Relaxed structures: Fm-3m Au(111) on C2/c ZrMo2O8(20-1)

7 cells of Au(111) on 1 of ZrMo2O8(20-1), with [12-3] along [1-12]; the film is strained by +2.1% and −1.7% in the plane and −0.3% along its normal. The learned potential PET-MAD placed the film on the substrate, for up to three pairs of terminations. DFT then relaxed up to 6 Å on each side of the interface, with the rest of the substrate held and the rest of the film rigid, and the same atoms of each slab alone.

The interface (Au35Mo14O56Zr7), relaxed in r2SCAN+rVV10:
112
Lattice="7.6354 0 0 -3.5977 6.7347 0 0 0 44.8" pbc="T T F"
O 0.929 1.634 6.881
O 3.979 4.65 7.43
O 0.951 5.08 7.691
O 6.562 0.326 8.168
Mo 2.72 5.354 8.345
Mo 0.837 1.684 8.557
Zr -0.742 5.107 8.779
O -0.651 3.045 8.891
O 2.068 2.796 8.979
O -2.042 6.686 9.126
O 3.27 5.142 10.066
O 0.58 5.867 10.085
O 4.703 1.836 10.497
O -0.061 1.362 10.558
O -1.761 4.481 10.556
Mo 6.156 2.631 10.805
Zr -3.094 6.199 11.288
Mo 0.744 6.066 11.88
O 2.475 0.007 11.967
O 2.492 6.571 12.173
O 0.6 4.526 12.508
O -1.344 2.558 12.574
O 4.366 4.685 12.746
O 0.554 0.717 13.297
O 2.455 2.802 13.254
O 4.185 0.552 13.448
Mo 2.316 1.175 13.682
Zr 6.149 1.076 14.096
Mo 4.445 4.477 14.51
O 3.015 5.831 14.744
O 4.871 2.706 14.895
O -1.821 5.365 14.938
O 2.537 1.204 15.446
O -0.185 1.964 15.51
O 0.575 4.537 16.018
O 5.116 0.462 16.062
O 3.375 4.071 16.212
Mo 1.944 5.426 16.447
Zr 3.838 2.092 16.86
Mo 0.036 1.992 17.274
O 5.803 2.616 17.509
O -0.103 0.366 17.703
O 1.798 2.451 17.659
O 2.024 5.217 18.211
O 3.668 0.526 18.275
O 3.893 3.292 18.826
O -1.841 5.377 18.783
O -0.111 3.127 18.977
Mo -1.98 3.751 19.211
Zr 1.853 3.651 19.625
Mo 3.747 0.317 20.039
O 2.317 1.672 20.273
O 0.575 5.282 20.424
O 5.116 1.206 20.467
O -1.76 3.78 20.969
O 3.159 4.547 21.079
O -0.091 0.42 21.507
O 0.86 3.055 21.553
O -0.92 6.649 21.748
Mo 1.261 1.282 21.993
Zr -0.456 4.671 22.363
Mo 3.327 4.471 22.84
O 1.497 5.124 23.077
O 3.204 2.817 23.155
O -2.548 4.966 23.221
O -0.664 2.979 23.569
O 1.301 0.942 23.755
O 5.132 1.106 24.39
O -0.493 5.849 24.434
O 3.222 5.505 24.671
Mo 1.321 6.222 24.833
Zr -2.51 6.108 25.138
Mo -0.526 2.862 25.334
O 0.909 3.755 25.643
O -1.915 3.937 25.83
O -0.116 1.143 25.859
O 1.366 6.266 26.554
Au -1.761 6.405 28.121
Au -0.252 1.577 28.431
Au 2.477 2.583 28.389
Au 5.253 3.515 28.384
Au 3.205 5.415 28.443
Au 4.552 0.711 28.515
Au 0.34 4.44 28.477
Au 2.92 0.895 30.769
Au 5.722 1.906 30.774
Au 0.841 2.849 30.793
Au 3.598 3.798 30.786
Au -1.296 4.806 30.766
Au 1.487 5.733 30.771
Au -3.395 6.703 30.774
Au 6.179 0.254 33.118
Au 1.302 1.216 33.118
Au 4.06 2.178 33.118
Au -0.817 3.14 33.118
Au 1.941 4.102 33.118
Au 4.7 5.064 33.118
Au -0.177 6.026 33.118
Au 4.543 0.575 35.481
Au -0.334 1.537 35.481
Au 2.425 2.499 35.481
Au 5.183 3.462 35.481
Au 0.306 4.424 35.481
Au 3.064 5.386 35.481
Au -1.813 6.348 35.481
Au 2.908 0.892 37.9
Au 5.667 1.854 37.9
Au 0.79 2.816 37.9
Au 3.548 3.778 37.9
Au -1.329 4.74 37.9
Au 1.429 5.702 37.9
Au -3.448 6.664 37.9

The strained slab of Fm-3m Au(111) alone (Au35), relaxed in r2SCAN+rVV10:
35
Lattice="7.6354 0 0 -3.5977 6.7347 0 0 0 23.04" pbc="T T F"
Au 4.648 0.638 6.797
Au -0.229 1.6 6.797
Au 2.529 2.563 6.797
Au 5.288 3.525 6.796
Au 0.41 4.486 6.797
Au 3.169 5.449 6.797
Au -1.708 6.411 6.797
Au 2.987 0.944 9.184
Au 5.746 1.907 9.184
Au 0.869 2.869 9.184
Au 3.627 3.83 9.184
Au -1.25 4.793 9.184
Au 1.509 5.755 9.184
Au -3.369 6.717 9.184
Au 6.202 0.286 11.526
Au 1.325 1.248 11.526
Au 4.084 2.21 11.526
Au -0.793 3.172 11.526
Au 1.965 4.135 11.526
Au 4.723 5.097 11.526
Au -0.154 6.059 11.526
Au 4.567 0.608 13.889
Au -0.31 1.57 13.889
Au 2.448 2.532 13.889
Au 5.207 3.494 13.889
Au 0.33 4.456 13.889
Au 3.088 5.418 13.889
Au -1.789 6.38 13.889
Au 2.932 0.924 16.308
Au 5.69 1.886 16.308
Au 0.813 2.848 16.308
Au 3.571 3.81 16.308
Au -1.306 4.772 16.308
Au 1.453 5.734 16.308
Au -3.424 6.697 16.308
